Relaxed structures: LaPdAuSn2

Films of LaPdAuSn2 with (100) faces were cut to different thicknesses. Each has the bulk's composition, and bare surfaces. Indices refer to the conventional cell of the ordered crystal (P4/nmm). The in-plane lattice was held at the bulk's, and all atoms relaxed.

The (100) surface of LaPdAuSn2 (P4/nmm), 4.6 Å film, relaxed in r2SCAN:
10
Lattice="4.6608 0 0 0 10.7921 0 0 0 15.3099" pbc="T T F"
Sn 2.33 9.702 6.167
Au 0 0.239 6.399
Sn 0 5.458 6.464
Pd 2.33 7.049 6.78
La 2.33 2.548 6.926
La 0 8.244 8.384
Pd 0 3.743 8.53
Sn 2.33 5.335 8.846
Au 2.33 10.553 8.911
Sn 0 1.09 9.143

The (100) surface of LaPdAuSn2 (P4/nmm), 4.6 Å film, relaxed in PBEsol:
10
Lattice="4.6201 0 0 0 10.6934 0 0 0 15.3099" pbc="T T F"
Sn 2.31 9.37 6.095
Sn 0 5.277 6.367
Pd 2.31 6.73 6.607
Au 0 0.111 6.703
La 2.31 2.647 7.06
La 0 8.046 8.25
Au 2.31 10.582 8.607
Pd 0 3.964 8.703
Sn 2.31 5.416 8.943
Sn 0 1.323 9.215

The (100) surface of LaPdAuSn2 (P4/nmm), 6.9 Å film, relaxed in r2SCAN:
15
Lattice="4.6608 0 0 0 10.7921 0 0 0 17.6199" pbc="T T F"
Au 0 0.157 6.205
Sn 2.33 9.507 6.202
Sn 0 5.455 6.519
La 2.33 2.455 6.708
Pd 2.33 6.886 6.781
Sn 0 1.232 8.81
Pd 0 3.849 8.81
Sn 2.33 5.197 8.81
La 0 8.246 8.81
Au 2.33 10.555 8.81
Pd 2.33 6.886 10.838
La 2.33 2.455 10.912
Sn 0 5.455 11.101
Au 0 0.157 11.415
Sn 2.33 9.507 11.418

The (100) surface of LaPdAuSn2 (P4/nmm), 6.9 Å film, relaxed in PBEsol:
15
Lattice="4.6201 0 0 0 10.6934 0 0 0 17.6199" pbc="T T F"
Au 0 0.17 6.244
Sn 2.31 9.413 6.21
Sn 0 5.402 6.522
La 2.31 2.439 6.742
Pd 2.31 6.824 6.789
Sn 0 1.217 8.81
Pd 0 3.815 8.81
Sn 2.31 5.152 8.81
La 0 8.162 8.81
Au 2.31 10.44 8.81
Pd 2.31 6.824 10.831
La 2.31 2.439 10.878
Sn 0 5.402 11.098
Au 0 0.17 11.376
Sn 2.31 9.413 11.409

The (100) surface of LaPdAuSn2 (P4/nmm), 9.2 Å film, relaxed in r2SCAN:
20
Lattice="4.6608 0 0 0 10.7921 0 0 0 19.9298" pbc="T T F"
Sn 2.33 9.445 6.082
Sn 0 5.346 6.328
Pd 2.33 6.813 6.543
Au 0 0.057 6.62
La 2.33 2.691 6.799
La 0 8.193 8.609
Au 2.33 10.781 8.58
Pd 0 4.085 8.803
Sn 2.33 5.444 8.767
Sn 0 1.495 9.045
Sn 2.33 9.297 10.885
Pd 2.33 6.707 11.126
Sn 0 5.348 11.162
La 2.33 2.599 11.321
Au 0 0.011 11.35
La 0 8.101 13.131
Au 2.33 10.735 13.31
Pd 0 3.979 13.387
Sn 2.33 5.446 13.602
Sn 0 1.347 13.848

The (100) surface of LaPdAuSn2 (P4/nmm), 9.2 Å film, relaxed in PBEsol:
20
Lattice="4.6201 0 0 0 10.6934 0 0 0 19.9298" pbc="T T F"
Sn 2.31 9.347 6.092
Sn 0 5.308 6.335
Pd 2.31 6.744 6.558
Au 0 0.056 6.663
La 2.31 2.674 6.846
Au 2.31 0.001 8.567
La 0 8.12 8.622
Pd 0 4.045 8.784
Sn 2.31 5.407 8.791
Sn 0 1.478 9.081
Sn 2.31 9.216 10.849
Sn 0 5.287 11.139
Pd 2.31 6.649 11.146
La 2.31 2.573 11.308
Au 0 10.692 11.363
La 0 8.019 13.084
Au 2.31 10.637 13.267
Pd 0 3.949 13.372
Sn 2.31 5.386 13.595
Sn 0 1.346 13.837
